Relaxed crystal structures

Fe2AlO4 (C2/c), relaxed in r2SCAN+U:
{"group": "C2/c", "cell": {"a": 8.22, "b": 8.313, "c": 5.816, "beta": 133.51}, "sites": [["Fe", "4c", 0.25, 0.25, 0], ["Fe", "4e", 0, 0.3809, 0.25], ["Al", "4a", 0, 0, 0], ["O", "8f", 0.0049, 0.2295, 0.5223], ["O", "8f", 0.2142, 0.0064, 0.9594]]}

BaFeO2 (P3121), relaxed in r2SCAN+U:
{"group": "P3_121", "cell": {"a": 5.906, "c": 6.77}, "sites": [["Fe", "3a", 0.3865, 0, "1/3"], ["Ba", "3b", 0.3464, 0, "5/6"], ["O", "6c", 0.4237, 0.3008, 0.2038]]}

Fe2SiO4 (I-42d), relaxed in r2SCAN+U:
{"group": "I-42d", "cell": {"a": 7.086, "c": 6.552}, "sites": [["Fe", "8d", 0.1854, 0.25, 0.125], ["Si", "4b", 0, 0, 0.5], ["O", "16e", 0.3064, 0.5082, 0.1353]]}

CaFe2O3 (Pmmn), relaxed in r2SCAN+U:
{"group": "Pmmn", "origin": 2, "cell": {"a": 10.694, "b": 4.139, "c": 3.649}, "sites": [["Ca", "2a", 0.25, 0.25, 0.4312], ["Fe", "4f", 0.9137, 0.25, 0.1045], ["O", "4f", 0.0929, 0.25, 0.9727], ["O", "2b", 0.25, 0.75, 0.6741]]}

CaFe2O3 (Pmmn), relaxed in r2SCAN+U:
{"group": "Pmmn", "origin": 2, "cell": {"a": 9.445, "b": 4.594, "c": 3.184}, "sites": [["Ca", "2a", 0.25, 0.25, 0.2713], ["Fe", "4f", 0.9207, 0.25, 0.2328], ["O", "4f", 0.0683, 0.25, 0.775], ["O", "2b", 0.25, 0.75, 0.3915]]}

CaFeO2 (I41/amd), relaxed in r2SCAN+U:
{"group": "I4_1/amd", "origin": 2, "cell": {"a": 4.69, "c": 8.717}, "sites": [["Fe", "4a", 0, 0.75, 0.125], ["Ca", "4b", 0, 0.25, 0.375], ["O", "8e", 0, 0.25, 0.1068]]}

MgFeO2 (Fddd), relaxed in r2SCAN+U:
{"group": "Fddd", "origin": 2, "cell": {"a": 5.945, "b": 6.056, "c": 8.683}, "sites": [["Mg", "8a", 0.125, 0.125, 0.125], ["Fe", "8b", 0.125, 0.125, 0.625], ["O", "16g", 0.125, 0.125, 0.3666]]}

CaFeO2 (P21/m), relaxed in r2SCAN+U:
{"group": "P2_1/m", "cell": {"a": 6.383, "b": 4.684, "c": 3.217, "beta": 94.03}, "sites": [["Fe", "2e", 0.1231, 0.25, 0.2481], ["Ca", "2e", 0.6401, 0.25, 0.2421], ["O", "2e", 0.9, 0.25, 0.7691], ["O", "2e", 0.3642, 0.25, 0.7046]]}

CaFeO2 (C2/m), relaxed in r2SCAN+U:
{"group": "C2/m", "cell": {"a": 5.51, "b": 3.361, "c": 5.389, "beta": 107.93}, "sites": [["Fe", "2a", 0, 0, 0], ["Ca", "2d", 0, 0.5, 0.5], ["O", "4i", 0.7588, 0, 0.2301]]}
